Relaxed point defects in LaRu2SiN (Cmcm)

Each is one defect in a periodic cell, named by the atoms that it adds and removes. Nearby atoms may have rearranged, and its site needn't be the most stable one. Unless it was free, the lattice is the bulk crystal's, which may come from another functional.

One interstitial H atom (HLa8N8Ru16Si8), relaxed in r2SCAN with the lattice free:
41
Lattice="-7.7416 0 0 3.8708 -0.0113 -7.1469 -7.7416 -11.3459 7.1291" pbc="T T T"
La -1.935 -0.566 -5.372
La 1.946 -0.566 -5.372
Ru -5.8 -3.812 -3.977
Ru -1.931 -3.812 -3.977
N -5.801 -5.673 -3.584
N -1.929 -5.673 -3.584
N 0.006 -0.025 -3.59
Ru -3.865 -1.868 -3.186
Ru 0.006 -1.878 -3.188
Si -3.865 -8.279 -1.948
Si -7.736 -8.255 -1.8
La -7.736 -5.14 -1.784
La -3.865 -5.122 -1.817
Si -5.797 -2.581 -1.794
Si -1.933 -2.581 -1.794
Ru -9.722 -7.534 -0.408
Ru -5.75 -7.534 -0.408
Ru -7.736 -1.879 -0.398
Ru -3.865 -1.859 -0.397
H -3.865 -7.721 -0.049
N -9.663 -5.656 -0.012
N -5.809 -5.656 -0.012
N -7.736 -0.016 -0.016
Ru -7.736 -9.486 0.35
Ru -3.865 -9.502 0.382
Ru -5.796 -3.807 0.39
Ru -1.934 -3.807 0.39
Si -9.662 -8.781 1.773
Si -5.81 -8.781 1.773
La -7.736 -6.237 1.765
La -3.865 -6.195 1.806
Si -7.736 -3.09 1.784
Si -3.865 -3.078 1.781
Ru -7.736 -9.513 3.13
Ru -11.607 -9.489 3.157
N -11.607 -11.35 3.555
Ru -9.691 -7.537 3.932
Ru -5.781 -7.537 3.932
La -13.544 -10.791 5.339
La -9.669 -10.791 5.339
N -11.607 -11.339 7.114
